Relaxed structures from a DFT study of SiMe4 adsorbed on bare Ti(0001)

They can include metastable forms and reference structures, such as a clean host or a free molecule. Learned potentials proposed many of the starting structures, and made any amorphous part.

A slab (C4H12SiTi64, net moment 0.6 μB), relaxed in r2SCAN+rVV10 with the first 32 atoms held:
81
Lattice="11.7103 0 0 -5.8552 10.1414 0 0 0 28" pbc="T T F"
Ti 0 1.69 5
Ti 2.928 1.69 5
Ti 5.855 1.69 5
Ti 8.783 1.69 5
Ti -1.464 4.226 5
Ti 1.464 4.226 5
Ti 4.391 4.226 5
Ti 7.319 4.226 5
Ti -2.928 6.761 5
Ti 0 6.761 5
Ti 2.928 6.761 5
Ti 5.855 6.761 5
Ti -4.391 9.296 5
Ti -1.464 9.296 5
Ti 1.464 9.296 5
Ti 4.391 9.296 5
Ti 1.464 0.845 7.313
Ti 4.391 0.845 7.313
Ti 7.319 0.845 7.313
Ti 10.246 0.845 7.313
Ti 0 3.381 7.313
Ti 2.928 3.381 7.313
Ti 5.855 3.381 7.313
Ti 8.783 3.381 7.313
Ti -1.464 5.916 7.313
Ti 1.464 5.916 7.313
Ti 4.391 5.916 7.313
Ti 7.319 5.916 7.313
Ti -2.928 8.451 7.313
Ti 0 8.451 7.313
Ti 2.928 8.451 7.313
Ti 5.855 8.451 7.313
Ti 2.943 1.71 9.749
Ti -0.008 1.701 9.752
Ti 5.867 1.673 9.773
Ti 8.777 1.68 9.778
Ti -1.477 4.219 9.77
Ti 1.465 4.226 9.781
Ti 4.404 4.226 9.772
Ti 7.329 4.213 9.758
Ti 0.029 6.74 9.759
Ti 2.914 6.742 9.766
Ti -2.899 6.802 9.777
Ti 5.826 6.782 9.768
Ti -4.376 9.237 9.804
Ti -1.513 9.286 9.784
Ti 1.467 9.321 9.758
Ti 4.437 9.296 9.778
Ti 1.466 0.844 11.91
Ti -1.456 5.913 11.95
Ti 7.32 5.918 11.908
Ti -0.002 8.45 11.926
Ti 2.93 8.452 11.932
Ti 4.39 0.847 11.951
Ti 7.32 0.847 11.994
Ti 10.247 0.849 11.961
Ti -0.002 3.383 11.971
Ti 2.93 3.385 11.975
Ti 5.857 3.375 11.967
Ti 8.781 3.375 11.979
Ti 1.465 5.911 11.996
Ti 4.385 5.91 11.965
Ti 5.853 8.445 12.04
Ti -2.921 8.447 12.095
H -2.919 7.539 14.412
H -2.907 9.349 14.402
H 5.801 7.55 14.57
H 5.797 9.342 14.554
C -2.866 8.447 15.039
C 5.829 8.452 15.203
H -1.887 8.444 15.524
H 4.911 8.456 15.796
Si -4.316 8.465 16.235
H 1.581 0.77 16.624
H 7.432 6.032 16.698
C 7.46 6.938 17.308
C -4.249 10.024 17.262
H -3.335 6.909 17.904
H -5.096 10.084 17.949
H -3.334 10.07 17.858
H 6.613 6.9 17.997

A slab (C4H12SiTi64, net moment 0.6 μB), relaxed in r2SCAN+rVV10 with the first 32 atoms held:
81
Lattice="11.7103 0 0 -5.8552 10.1414 0 0 0 28" pbc="T T F"
Ti 0 1.69 5
Ti 2.928 1.69 5
Ti 5.855 1.69 5
Ti 8.783 1.69 5
Ti -1.464 4.226 5
Ti 1.464 4.226 5
Ti 4.391 4.226 5
Ti 7.319 4.226 5
Ti -2.928 6.761 5
Ti 0 6.761 5
Ti 2.928 6.761 5
Ti 5.855 6.761 5
Ti -4.391 9.296 5
Ti -1.464 9.296 5
Ti 1.464 9.296 5
Ti 4.391 9.296 5
Ti 1.464 0.845 7.313
Ti 4.391 0.845 7.313
Ti 7.319 0.845 7.313
Ti 10.246 0.845 7.313
Ti 0 3.381 7.313
Ti 2.928 3.381 7.313
Ti 5.855 3.381 7.313
Ti 8.783 3.381 7.313
Ti -1.464 5.916 7.313
Ti 1.464 5.916 7.313
Ti 4.391 5.916 7.313
Ti 7.319 5.916 7.313
Ti -2.928 8.451 7.313
Ti 0 8.451 7.313
Ti 2.928 8.451 7.313
Ti 5.855 8.451 7.313
Ti 0.03 6.749 9.75
Ti -0.01 1.674 9.767
Ti 2.93 1.724 9.755
Ti 5.877 1.672 9.762
Ti 8.778 1.688 9.783
Ti -1.468 4.211 9.758
Ti 1.469 4.223 9.78
Ti 4.377 4.221 9.771
Ti 7.346 4.242 9.77
Ti 5.845 6.726 9.757
Ti -2.95 6.813 9.799
Ti 2.933 6.764 9.775
Ti -4.334 9.281 9.784
Ti -1.505 9.258 9.788
Ti 1.461 9.312 9.768
Ti 4.392 9.308 9.761
Ti 1.467 0.849 11.941
Ti 4.386 0.842 11.93
Ti 5.858 3.381 11.941
Ti -1.464 5.918 11.918
Ti -0.001 8.447 11.941
Ti 5.859 8.447 11.915
Ti 7.321 0.844 11.993
Ti 10.243 0.845 11.983
Ti -0.002 3.377 11.964
Ti 2.927 3.385 11.993
Ti 8.784 3.377 11.975
Ti 1.469 5.914 11.981
Ti 4.384 5.912 11.974
Ti 7.315 5.919 11.983
Ti 2.925 8.454 11.964
Ti -2.925 8.456 12.129
H -3.773 8.84 14.346
H -2.194 7.935 14.376
H 6.487 6.217 14.815
H 8.036 5.353 14.858
C -2.933 8.496 14.979
H -2.432 9.385 15.368
C 7.304 5.892 15.472
H 6.883 5.174 16.181
Si -3.615 7.36 16.319
H 6.002 8.64 16.663
H -1.451 6.26 16.819
C 6.818 8.3 17.306
C -2.203 6.796 17.404
H -4.459 9.181 17.786
H -1.707 7.641 17.888
H 6.384 7.675 18.09
H -2.553 6.122 18.19

A slab (C4H12SiTi64, net moment 0.6 μB), relaxed in r2SCAN+rVV10 with the first 32 atoms held:
81
Lattice="11.7103 0 0 -5.8552 10.1414 0 0 0 28" pbc="T T F"
Ti 0 1.69 5
Ti 2.928 1.69 5
Ti 5.855 1.69 5
Ti 8.783 1.69 5
Ti -1.464 4.226 5
Ti 1.464 4.226 5
Ti 4.391 4.226 5
Ti 7.319 4.226 5
Ti -2.928 6.761 5
Ti 0 6.761 5
Ti 2.928 6.761 5
Ti 5.855 6.761 5
Ti -4.391 9.296 5
Ti -1.464 9.296 5
Ti 1.464 9.296 5
Ti 4.391 9.296 5
Ti 1.464 0.845 7.313
Ti 4.391 0.845 7.313
Ti 7.319 0.845 7.313
Ti 10.246 0.845 7.313
Ti 0 3.381 7.313
Ti 2.928 3.381 7.313
Ti 5.855 3.381 7.313
Ti 8.783 3.381 7.313
Ti -1.464 5.916 7.313
Ti 1.464 5.916 7.313
Ti 4.391 5.916 7.313
Ti 7.319 5.916 7.313
Ti -2.928 8.451 7.313
Ti 0 8.451 7.313
Ti 2.928 8.451 7.313
Ti 5.855 8.451 7.313
Ti -0.011 1.687 9.759
Ti 2.958 1.715 9.759
Ti 5.85 1.656 9.772
Ti 8.781 1.698 9.782
Ti -1.479 4.221 9.77
Ti 1.463 4.218 9.774
Ti 4.388 4.243 9.769
Ti 7.346 4.215 9.761
Ti 0.023 6.741 9.751
Ti 5.827 6.743 9.756
Ti -2.913 6.815 9.787
Ti 2.933 6.758 9.781
Ti -4.353 9.253 9.782
Ti -1.52 9.296 9.801
Ti 1.476 9.306 9.757
Ti 4.4 9.313 9.768
Ti 1.468 0.845 11.91
Ti 5.855 3.378 11.938
Ti -1.461 5.919 11.944
Ti 7.319 5.922 11.928
Ti 5.852 8.447 11.942
Ti -0.003 8.451 11.918
Ti 4.386 0.848 11.996
Ti 7.323 0.846 11.973
Ti 10.245 0.849 11.982
Ti -0.005 3.382 11.965
Ti 2.927 3.39 11.971
Ti 8.785 3.38 11.993
Ti 1.467 5.913 11.98
Ti 4.387 5.916 11.994
Ti 2.93 8.454 11.965
Ti -2.932 8.447 12.122
H -3.726 8.962 14.322
H -2.142 8.073 14.413
H 3.701 1.41 14.687
H 5.213 0.483 14.825
C -3.008 8.446 14.989
C 4.367 0.893 15.393
H -3.524 7.578 15.405
H 4.767 1.653 16.07
Si -2.416 9.676 16.286
H 1.287 0.748 16.449
H -0.42 8.373 16.966
C 1.95 0.247 17.159
C -1.282 8.799 17.484
H -4.485 9.61 17.662
H 2.244 0.981 17.912
H -1.798 7.985 17.998
H -0.904 9.486 18.245

A slab (C4H12SiTi64, net moment 0.6 μB), relaxed in r2SCAN+rVV10 with the first 32 atoms held:
81
Lattice="11.7103 0 0 -5.8552 10.1414 0 0 0 28" pbc="T T F"
Ti 0 1.69 5
Ti 2.928 1.69 5
Ti 5.855 1.69 5
Ti 8.783 1.69 5
Ti -1.464 4.226 5
Ti 1.464 4.226 5
Ti 4.391 4.226 5
Ti 7.319 4.226 5
Ti -2.928 6.761 5
Ti 0 6.761 5
Ti 2.928 6.761 5
Ti 5.855 6.761 5
Ti -4.391 9.296 5
Ti -1.464 9.296 5
Ti 1.464 9.296 5
Ti 4.391 9.296 5
Ti 1.464 0.845 7.313
Ti 4.391 0.845 7.313
Ti 7.319 0.845 7.313
Ti 10.246 0.845 7.313
Ti 0 3.381 7.313
Ti 2.928 3.381 7.313
Ti 5.855 3.381 7.313
Ti 8.783 3.381 7.313
Ti -1.464 5.916 7.313
Ti 1.464 5.916 7.313
Ti 4.391 5.916 7.313
Ti 7.319 5.916 7.313
Ti -2.928 8.451 7.313
Ti 0 8.451 7.313
Ti 2.928 8.451 7.313
Ti 5.855 8.451 7.313
Ti 0.035 1.643 9.798
Ti 2.876 1.671 9.788
Ti 5.856 1.712 9.761
Ti 8.809 1.699 9.77
Ti -1.474 4.225 9.758
Ti 4.404 4.207 9.769
Ti 7.315 4.222 9.783
Ti 1.475 4.252 9.751
Ti -2.944 6.755 9.768
Ti 0.002 6.761 9.78
Ti 2.932 6.762 9.774
Ti 5.872 6.752 9.761
Ti -1.433 9.276 9.755
Ti 1.458 9.285 9.772
Ti 4.361 9.297 9.757
Ti -4.375 9.35 9.785
Ti 4.387 0.843 11.929
Ti 7.32 0.848 11.944
Ti 0.002 3.38 11.92
Ti 2.924 3.381 11.945
Ti -2.924 8.453 11.94
Ti 5.854 8.457 11.916
Ti 10.246 0.84 11.981
Ti 5.855 3.383 11.993
Ti 8.78 3.385 11.973
Ti -1.468 5.917 11.965
Ti 1.465 5.922 11.982
Ti 4.392 5.912 11.961
Ti 7.316 5.913 11.986
Ti 0.002 8.448 11.992
Ti 2.922 8.446 11.975
Ti 1.468 0.848 12.127
H -4.472 10.05 14.316
H 1.385 1.726 14.416
H 10.06 0.043 14.754
H 10.148 1.807 14.921
C 1.499 0.785 14.984
H 2.517 0.758 15.378
C 10.216 0.861 15.47
H 9.381 0.831 16.176
Si 0.167 0.687 16.313
H 6.003 8.355 16.427
H 0.365 3.05 17.038
C 6.142 9.163 17.15
C 0.422 2.078 17.534
H -4.593 9.021 17.622
H 5.379 9.05 17.923
H 1.398 2.008 18.02
H -0.34 2.06 18.316

A slab (C4H12SiTi64, net moment 10.7 μB), relaxed in rev-vdW-DF2 with the first 32 atoms held:
81
Lattice="11.6682 0 0 -5.8341 10.1049 0 0 0 27.8992" pbc="T T F"
Ti 0 1.684 4.982
Ti 2.917 1.684 4.982
Ti 5.834 1.684 4.982
Ti 8.751 1.684 4.982
Ti -1.459 4.211 4.982
Ti 1.459 4.211 4.982
Ti 4.375 4.211 4.982
Ti 7.293 4.211 4.982
Ti -2.917 6.737 4.982
Ti 0 6.737 4.982
Ti 2.917 6.737 4.982
Ti 5.834 6.737 4.982
Ti -4.375 9.262 4.982
Ti -1.459 9.262 4.982
Ti 1.459 9.262 4.982
Ti 4.375 9.262 4.982
Ti 1.459 0.842 7.287
Ti 4.375 0.842 7.287
Ti 7.293 0.842 7.287
Ti 10.209 0.842 7.287
Ti 0 3.369 7.287
Ti 2.918 3.369 7.287
Ti 5.834 3.369 7.287
Ti 8.751 3.369 7.287
Ti -1.459 5.895 7.287
Ti 1.459 5.895 7.287
Ti 4.375 5.895 7.287
Ti 7.293 5.895 7.287
Ti -2.917 8.421 7.287
Ti 0 8.421 7.287
Ti 2.918 8.421 7.287
Ti 5.834 8.421 7.287
Ti 2.909 1.765 9.641
Ti 0.059 6.703 9.642
Ti 5.76 6.703 9.64
Ti -0.039 1.655 9.679
Ti 5.854 1.652 9.675
Ti 8.741 1.691 9.697
Ti -1.511 4.205 9.67
Ti 1.458 4.221 9.696
Ti 4.356 4.223 9.697
Ti 7.332 4.206 9.674
Ti 2.908 6.731 9.696
Ti -2.925 6.838 9.688
Ti -4.301 9.22 9.688
Ti -1.55 9.22 9.689
Ti 1.436 9.31 9.67
Ti 4.379 9.312 9.678
Ti 1.515 0.798 11.768
Ti 4.32 0.8 11.769
Ti -0.009 3.367 11.811
Ti 5.845 3.363 11.805
Ti -1.466 5.958 11.763
Ti 7.302 5.962 11.765
Ti -0.059 8.396 11.765
Ti 2.914 8.429 11.811
Ti 5.9 8.394 11.765
Ti 7.306 0.841 11.879
Ti 10.2 0.848 11.886
Ti 2.916 3.371 11.875
Ti 8.759 3.358 11.882
Ti 1.466 5.891 11.88
Ti 4.374 5.895 11.878
Ti -2.911 8.415 12.347
H -2.906 7.326 14.24
H -3.841 8.921 14.286
H -1.995 8.933 14.299
C -2.917 8.383 14.628
Si -2.937 8.295 16.529
H 7.183 6.344 16.582
H -1.352 6.374 16.62
H -0.479 7.92 16.713
H 6.278 7.872 16.651
H 1.983 0.492 16.806
H 3.76 0.509 16.828
C -1.382 7.388 17.049
C 7.183 7.357 17.011
C -2.962 10.057 17.165
H -1.327 7.291 18.144
H 7.102 7.26 18.105
H -2.976 10.081 18.265

A slab (C4H12SiTi64, net moment 3.8 μB), relaxed in vdW-DF2 with the first 32 atoms held:
81
Lattice="11.8977 0 0 -5.9488 10.3037 0 0 0 28.448" pbc="T T F"
Ti 0 1.717 5.08
Ti 2.975 1.717 5.08
Ti 5.949 1.717 5.08
Ti 8.924 1.717 5.08
Ti -1.487 4.294 5.08
Ti 1.487 4.294 5.08
Ti 4.461 4.294 5.08
Ti 7.436 4.294 5.08
Ti -2.975 6.869 5.08
Ti 0 6.869 5.08
Ti 2.975 6.869 5.08
Ti 5.949 6.869 5.08
Ti -4.461 9.445 5.08
Ti -1.487 9.445 5.08
Ti 1.487 9.445 5.08
Ti 4.461 9.445 5.08
Ti 1.487 0.859 7.43
Ti 4.461 0.859 7.43
Ti 7.436 0.859 7.43
Ti 10.41 0.859 7.43
Ti 0 3.435 7.43
Ti 2.975 3.435 7.43
Ti 5.949 3.435 7.43
Ti 8.924 3.435 7.43
Ti -1.487 6.011 7.43
Ti 1.487 6.011 7.43
Ti 4.461 6.011 7.43
Ti 7.436 6.011 7.43
Ti -2.975 8.586 7.43
Ti 0 8.586 7.43
Ti 2.975 8.586 7.43
Ti 5.949 8.586 7.43
Ti 2.967 1.791 9.83
Ti 0.056 6.84 9.829
Ti 5.88 6.834 9.825
Ti -0.03 1.688 9.876
Ti 5.964 1.689 9.87
Ti 8.915 1.723 9.878
Ti -1.532 4.289 9.863
Ti 1.485 4.303 9.881
Ti 4.444 4.304 9.881
Ti 7.471 4.29 9.866
Ti 2.967 6.865 9.881
Ti -2.986 6.971 9.883
Ti -4.385 9.406 9.875
Ti -1.574 9.399 9.885
Ti 1.464 9.482 9.867
Ti 4.463 9.486 9.87
Ti 1.55 0.811 12.01
Ti 4.406 0.818 12.009
Ti -0.008 3.434 12.048
Ti 5.957 3.432 12.04
Ti -1.494 6.075 12
Ti 7.44 6.075 12.003
Ti -0.06 8.556 12.01
Ti 6.019 8.557 11.996
Ti 7.455 0.86 12.103
Ti 10.397 0.864 12.111
Ti 2.975 3.437 12.095
Ti 8.933 3.418 12.104
Ti 1.493 6.007 12.101
Ti 4.46 6.01 12.098
Ti 2.973 8.593 12.05
Ti -2.971 8.58 12.549
H -3.957 8.707 14.647
H -2.354 7.826 14.667
C -3.033 8.503 15.217
H -2.515 9.447 15.404
H 8.145 5.34 15.825
H 6.594 6.18 15.784
C 7.486 6.002 16.394
Si -3.547 7.622 16.84
H 6.284 8.99 17.178
H 7.171 5.465 17.294
H -1.284 6.651 17.285
C -1.977 7.289 17.841
C -4.722 8.773 17.773
H -4.242 9.726 18.012
H -1.454 8.218 18.084
H 6.846 8.322 18.713
H -2.21 6.783 18.783
